Relaxed point defects in Tl2ThTe3 (P21/m)

Each is one defect in a periodic cell, named by the atoms that it adds and removes. Nearby atoms may have rearranged, and its site needn't be the most stable one. Unless it was free, the lattice is the bulk crystal's, which may come from another functional.

Tl in place of one Te atom (Te23Th8Tl17, charge +3), loosely relaxed in r2SCAN+rVV10:
48
Lattice="8.5312 -9.1176 -0.0532 -8.5312 -9.1176 0.0532 -7.9504 0 -11.4553" pbc="T T T"
Te -10.398 -12.565 -11.343
Te -1.726 -7.996 -11.272
Te -10.395 -7.937 -11.34
Te -10.389 -3.372 -11.327
Tl -7.429 -12.482 -9.602
Tl -7.494 -7.895 -9.612
Tl -7.302 -17.102 -9.488
Th -11.542 -10.223 -9.461
Th -11.586 -5.677 -9.456
Th -3.046 -5.65 -9.485
Tl -7.438 -3.372 -9.542
Th -3.035 -10.295 -9.389
Te -4.51 -7.939 -7.939
Te -0.492 -5.634 -7.884
Te -4.403 -3.398 -7.862
Te -4.513 -12.567 -7.84
Te -8.987 -10.216 -7.834
Te -12.892 -7.967 -7.798
Te -9.029 -5.663 -7.822
Te -0.537 -10.182 -7.641
Tl 2.739 -10.386 -5.957
Tl -2.161 -7.522 -5.934
Tl -6.192 -14.848 -5.792
Tl -1.847 -12.691 -5.76
Tl -6.207 -10.26 -5.682
Tl -10.196 -7.966 -5.711
Tl -6.269 -5.658 -5.686
Tl -1.687 -3.322 -5.746
Tl 0.01 -9.349 -4.473
Te 1.041 -12.404 -3.652
Te -3.553 -14.886 -3.589
Te -7.418 -12.648 -3.64
Te -3.382 -10.238 -3.565
Te 5.003 -10.214 -3.596
Te -7.422 -7.981 -3.61
Te -3.544 -5.595 -3.54
Th -4.872 -12.53 -1.992
Th 3.591 -12.494 -1.959
Th -4.884 -7.963 -1.962
Tl -0.471 -14.822 -1.927
Tl -0.413 -1.184 -1.913
Th 3.95 -7.972 -1.792
Tl -0.635 -5.609 -1.82
Tl -0.65 -10.385 -1.442
Te 2.488 -5.727 -0.173
Te 2.436 -14.814 -0.118
Te -6.042 -10.26 -0.086
Te 2.496 -10.155 -0.069

Tl in place of one Te atom (Te23Th8Tl17, charge -1, atomic moments summing to 0.9 μB), relaxed in r2SCAN+rVV10:
48
Lattice="8.5312 -9.1176 -0.0532 -8.5312 -9.1176 0.0532 -7.9504 0 -11.4553" pbc="T T T"
Te -10.391 -12.516 -11.371
Te -10.393 -7.971 -11.351
Te -1.89 -7.997 -11.424
Te -10.417 -3.419 -11.336
Tl -7.46 -17.086 -9.558
Tl -7.461 -12.522 -9.588
Tl -7.43 -7.953 -9.569
Tl -7.439 -3.41 -9.563
Th -11.581 -10.245 -9.463
Th -3.076 -10.245 -9.511
Th -11.585 -5.693 -9.455
Th -3.023 -5.688 -9.533
Te -4.442 -17.093 -7.889
Te -4.45 -12.544 -7.884
Te -0.522 -10.245 -7.862
Te -4.402 -7.946 -7.873
Te -4.417 -3.417 -7.907
Te -9.037 -10.24 -7.793
Te -9.044 -5.683 -7.786
Te -0.49 -5.679 -7.843
Tl -1.78 -12.505 -5.779
Tl -1.782 -3.407 -5.767
Tl -6.164 -10.259 -5.721
Tl -10.311 -7.967 -5.717
Tl -1.61 -7.984 -5.682
Tl -6.145 -5.725 -5.704
Tl 2.29 -10.274 -5.612
Tl -6.242 -14.88 -5.535
Tl 0.969 -8.017 -3.756
Te 1.078 -12.623 -3.672
Te -3.49 -14.816 -3.57
Te -7.438 -12.499 -3.636
Te -3.522 -10.268 -3.583
Te -7.442 -7.997 -3.619
Te -3.506 -5.706 -3.562
Te -3.52 -1.16 -3.578
Th -4.898 -12.552 -1.964
Th 3.63 -12.545 -2.013
Tl -0.409 -10.253 -2.015
Th -4.892 -7.988 -1.962
Th 3.586 -7.976 -2.029
Tl -0.316 -5.758 -1.965
Tl -0.511 -14.848 -1.88
Tl -0.527 -1.167 -1.895
Te 2.444 -14.825 -0.124
Te -6.088 -10.262 -0.075
Te 2.426 -10.263 -0.126
Te 2.446 -5.674 -0.103

Tl in place of one Te atom (Te23Th8Tl17, charge -3), loosely relaxed in r2SCAN+rVV10:
48
Lattice="8.5312 -9.1176 -0.0532 -8.5312 -9.1176 0.0532 -7.9504 0 -11.4553" pbc="T T T"
Te -10.364 -12.562 -11.374
Tl -10.29 -7.968 -11.369
Te -1.839 -7.971 -11.419
Te -10.361 -3.394 -11.373
Tl -7.374 -17.079 -9.583
Tl -7.402 -12.455 -9.585
Th -11.495 -10.141 -9.567
Tl -7.765 -7.965 -9.57
Th -11.483 -5.795 -9.56
Tl -7.386 -3.472 -9.556
Th -3.036 -10.269 -9.532
Th -3.034 -5.664 -9.516
Te -4.424 -17.088 -7.872
Te -4.405 -12.557 -7.939
Te -0.461 -10.254 -7.881
Te -4.321 -7.975 -7.902
Te -0.45 -5.673 -7.88
Te -4.371 -3.381 -7.908
Te -9.053 -10.309 -7.714
Te -9.037 -5.633 -7.707
Tl -1.783 -12.476 -5.77
Tl -1.705 -7.958 -5.813
Tl -6.145 -14.872 -5.679
Tl -6.2 -10.246 -5.735
Tl 2.363 -10.241 -5.725
Tl -10.261 -7.973 -5.723
Tl -6.192 -5.74 -5.709
Tl -1.733 -3.459 -5.727
Te -7.363 -12.555 -3.674
Te 1.146 -12.552 -3.715
Te -3.543 -5.714 -3.656
Te -3.486 -14.839 -3.59
Te -3.537 -10.259 -3.646
Te -7.388 -7.999 -3.556
Te 1.104 -7.983 -3.636
Te -3.498 -1.138 -3.593
Th 3.652 -12.564 -2.035
Th -4.872 -12.535 -1.979
Th 3.631 -7.99 -2.005
Tl -0.441 -1.202 -1.953
Tl -0.438 -14.805 -1.939
Th -4.749 -7.989 -1.845
Tl -0.827 -10.102 -1.695
Tl -0.832 -5.85 -1.701
Te 2.444 -14.764 -0.129
Te -6.096 -10.31 -0.084
Te 2.466 -10.263 -0.144
Te 2.469 -5.701 -0.138

Tl in place of one Te atom (Te23Th8Tl17, charge +2, atomic moments summing to 0.5 μB), relaxed in r2SCAN+rVV10:
48
Lattice="8.5312 -9.1176 -0.0532 -8.5312 -9.1176 0.0532 -7.9504 0 -11.4553" pbc="T T T"
Te -10.384 -12.532 -11.352
Te -10.418 -3.412 -11.374
Te -1.71 -8.013 -11.285
Te -10.42 -7.933 -11.327
Tl -7.443 -12.503 -9.563
Tl -7.474 -3.452 -9.641
Tl -7.351 -17.055 -9.52
Th -11.575 -10.223 -9.473
Tl -7.449 -7.932 -9.506
Th -3.006 -5.714 -9.454
Th -3.099 -10.275 -9.445
Th -11.618 -5.675 -9.445
Te -4.403 -17.096 -7.856
Te -0.531 -10.264 -7.855
Te -4.403 -3.436 -7.928
Te -4.517 -12.571 -7.826
Te -9.054 -10.237 -7.802
Te -4.343 -7.953 -7.76
Te -0.483 -5.665 -7.795
Te -9.079 -5.647 -7.79
Tl 2.34 -10.439 -6.316
Tl -6.187 -14.9 -5.749
Tl -1.818 -12.524 -5.741
Tl -6.262 -10.272 -5.685
Tl -10.269 -7.956 -5.711
Tl -1.642 -7.984 -5.715
Tl -6.254 -5.628 -5.706
Tl -1.771 -3.365 -5.733
Tl 1.319 -8.911 -3.809
Te 1.018 -12.253 -3.66
Te 4.817 -10.169 -3.72
Te -3.552 -14.831 -3.576
Te -7.463 -12.675 -3.637
Te -3.544 -10.247 -3.576
Te -7.46 -7.93 -3.64
Te -3.559 -5.653 -3.582
Th -4.927 -12.537 -1.959
Th 3.587 -12.489 -2.013
Th -4.935 -7.949 -1.961
Tl -0.505 -1.164 -2.017
Tl -0.511 -14.763 -1.937
Tl -0.649 -5.687 -1.864
Th 3.903 -7.952 -1.802
Tl -0.828 -10.303 -1.671
Te 2.411 -14.78 -0.131
Te -6.121 -10.246 -0.082
Te 2.436 -10.211 -0.078
Te 2.48 -5.73 -0.109

Tl in place of one Te atom (Te23Th8Tl17, charge -2, atomic moments summing to 0.5 μB), relaxed in r2SCAN+rVV10:
48
Lattice="8.5312 -9.1176 -0.0532 -8.5312 -9.1176 0.0532 -7.9504 0 -11.4553" pbc="T T T"
Te -10.381 -12.567 -11.384
Tl -10.245 -7.965 -11.38
Te -1.84 -7.972 -11.424
Te -10.367 -3.39 -11.359
Tl -7.391 -17.078 -9.581
Tl -7.421 -12.469 -9.594
Th -11.541 -10.183 -9.561
Tl -7.614 -7.932 -9.639
Tl -7.413 -3.461 -9.56
Th -3.04 -10.251 -9.53
Th -11.517 -5.738 -9.501
Th -3.031 -5.675 -9.526
Te -4.4 -17.087 -7.871
Te -4.42 -12.534 -7.926
Te -0.475 -10.252 -7.877
Te -4.366 -7.965 -7.907
Te -0.468 -5.672 -7.877
Te -4.396 -3.388 -7.928
Te -9.056 -10.258 -7.782
Te -9.024 -5.67 -7.727
Tl -1.766 -12.488 -5.767
Tl -1.723 -7.959 -5.797
Tl -1.749 -3.427 -5.77
Tl -6.168 -14.873 -5.684
Tl -6.216 -10.241 -5.718
Tl 2.349 -10.246 -5.733
Tl -10.272 -7.973 -5.713
Tl -6.162 -5.741 -5.672
Te -7.414 -12.572 -3.663
Te 1.148 -12.555 -3.709
Te -3.497 -14.839 -3.596
Te -3.538 -10.257 -3.628
Te 1.09 -7.992 -3.637
Te -3.496 -5.736 -3.594
Te -3.507 -1.146 -3.602
Te -7.36 -7.997 -3.531
Th 3.656 -12.565 -2.031
Th -4.892 -12.542 -1.994
Th 3.631 -7.997 -2.016
Tl -0.448 -14.8 -1.926
Tl -0.474 -1.193 -1.947
Th -4.771 -8.004 -1.819
Tl -0.76 -10.177 -1.726
Tl -0.694 -5.802 -1.71
Te 2.452 -14.767 -0.116
Te -6.118 -10.325 -0.084
Te 2.465 -10.267 -0.145
Te 2.471 -5.7 -0.141

Tl in place of one Th atom (Te24Th7Tl17, charge -1), loosely relaxed in r2SCAN+rVV10:
48
Lattice="8.5312 -9.1176 -0.0532 -8.5312 -9.1176 0.0532 -7.9504 0 -11.4553" pbc="T T T"
Te -2.115 -7.937 -11.486
Te -10.412 -12.524 -11.306
Te -10.389 -7.963 -11.312
Te -10.402 -3.394 -11.306
Tl -7.541 -17.131 -9.675
Tl -7.355 -12.521 -9.571
Tl -7.345 -7.975 -9.565
Tl -7.372 -3.386 -9.578
Th -3.127 -10.213 -9.518
Th -3.174 -5.682 -9.538
Th -11.583 -10.231 -9.432
Th -11.579 -5.678 -9.431
Te -4.481 -17.075 -7.884
Te -0.589 -5.744 -7.877
Te -4.401 -12.524 -7.828
Te -9.034 -10.256 -7.772
Te -0.548 -10.218 -7.828
Te -4.409 -7.959 -7.767
Te -9.016 -5.676 -7.8
Te -4.449 -3.367 -7.839
Tl 2.275 -10.312 -5.774
Tl -1.723 -3.436 -5.802
Tl -6.2 -14.784 -5.694
Tl -1.738 -12.57 -5.726
Tl -1.537 -7.969 -5.727
Tl -10.29 -7.947 -5.715
Tl -6.177 -10.258 -5.644
Tl -6.175 -5.701 -5.643
Te -3.391 -1.379 -3.765
Te -3.49 -14.718 -3.646
Te 1.059 -12.554 -3.63
Te -7.475 -12.525 -3.601
Te -7.449 -7.978 -3.587
Te 1.072 -7.987 -3.645
Te -3.522 -10.266 -3.545
Te -3.515 -5.704 -3.55
Tl 3.821 -8.131 -2.538
Th 3.61 -12.518 -1.96
Tl -0.581 -14.837 -1.862
Th -4.931 -12.583 -1.907
Th -4.885 -7.983 -1.946
Tl -0.485 -5.692 -1.855
Tl -0.563 -1.131 -1.881
Tl -0.489 -10.263 -1.85
Te 2.449 -14.837 -0.095
Te 2.399 -10.349 -0.073
Te -6.085 -10.225 -0.043
Te 2.346 -5.551 -0.031

Tl in place of one Th atom (Te48Th15Tl33, charge -3), relaxed in r2SCAN+rVV10:
96
Lattice="-7.9504 9.1176 -11.4553 -7.9504 -9.1176 -11.4553 -17.0624 0 0.1063" pbc="T T T"
Tl -23.956 1.15 -20.974
Tl -15.428 1.149 -21
Th -19.575 -1.14 -20.92
Th -28.075 -1.142 -20.839
Te -17.027 -1.123 -19.268
Te -21.004 1.141 -19.342
Te -25.571 -1.109 -19.157
Te -29.486 1.137 -19.246
Tl -18.228 -3.38 -17.157
Tl -26.78 -3.479 -17.095
Tl -22.7 -1.133 -17.103
Tl -14.164 -1.106 -17.092
Tl -18.281 1.145 -17.132
Tl -22.7 3.403 -17.1
Tl -14.152 3.379 -17.09
Tl -26.913 1.144 -16.993
Te -15.654 1.139 -15.289
Te -11.387 -1.388 -15.186
Te -11.379 3.679 -15.18
Te -11.464 -5.739 -15.05
Te -15.396 -3.447 -15.085
Te -15.39 5.722 -15.089
Te -20.016 -5.692 -14.987
Te -23.928 -3.419 -15.011
Te -20.035 -1.133 -14.975
Te -23.967 1.135 -15.021
Te -20.034 3.423 -14.973
Te -23.934 5.688 -15.008
Tl -12.888 1.141 -13.552
Th -21.39 -3.411 -13.351
Th -12.826 -3.396 -13.428
Tl -16.885 -1.067 -13.355
Th -21.423 1.143 -13.359
Tl -16.884 3.347 -13.355
Th -21.394 5.698 -13.351
Th -12.823 5.689 -13.427
Tl -25.549 -5.699 -13.263
Tl -16.975 -5.692 -13.303
Tl -25.677 -1.136 -13.264
Tl -25.671 3.402 -13.257
Te -22.582 -5.7 -11.466
Te -14.051 -5.725 -11.531
Te -14.05 -1.307 -11.466
Te -22.589 -1.143 -11.462
Te -22.588 3.424 -11.461
Te -14.042 3.596 -11.47
Te -22.584 7.984 -11.468
Te -14.058 8.006 -11.53
Te -18.951 -7.976 -11.291
Te -10.405 -7.97 -11.347
Te -18.925 -3.429 -11.294
Te -10.375 -3.443 -11.34
Te -18.94 1.141 -11.341
Te -10.356 1.139 -11.252
Te -18.926 5.717 -11.297
Te -10.371 5.725 -11.34
Tl -15.886 1.147 -9.698
Th -11.622 -5.695 -9.459
Tl -15.927 -3.433 -9.523
Tl -7.471 -3.411 -9.538
Th -11.609 -1.133 -9.497
Tl -7.546 1.147 -9.529
Th -11.609 3.411 -9.5
Tl -15.925 5.726 -9.529
Tl -7.466 5.705 -9.538
Th -20.123 -5.695 -9.382
Th -20.097 -1.13 -9.427
Th -20.094 3.409 -9.427
Te -9.075 -5.703 -7.809
Te -21.49 -3.396 -7.79
Te -12.955 -3.432 -7.797
Te -9.07 -1.164 -7.76
Te -17.52 -1.083 -7.839
Te -21.465 1.138 -7.798
Te -12.995 1.14 -7.845
Te -17.518 3.379 -7.838
Te -9.07 3.454 -7.765
Te -21.485 5.674 -7.788
Te -12.953 5.708 -7.798
Te -17.62 -5.708 -7.697
Tl -10.283 -3.445 -5.697
Tl -14.748 -1.162 -5.672
Tl -6.193 -1.139 -5.711
Tl -18.809 1.146 -5.707
Tl -10.302 1.148 -5.74
Tl -14.743 3.43 -5.672
Tl -6.191 3.419 -5.713
Tl -18.84 -3.346 -5.634
Te -3.512 -1.087 -3.599
Te -15.976 1.137 -3.575
Te -7.457 1.141 -3.631
Te -12.069 -1.137 -3.53
Th -4.908 1.141 -1.964
Tl -9.022 -1.156 -1.857
Th -13.441 1.144 -1.906
Tl -17.599 -1.143 -1.809
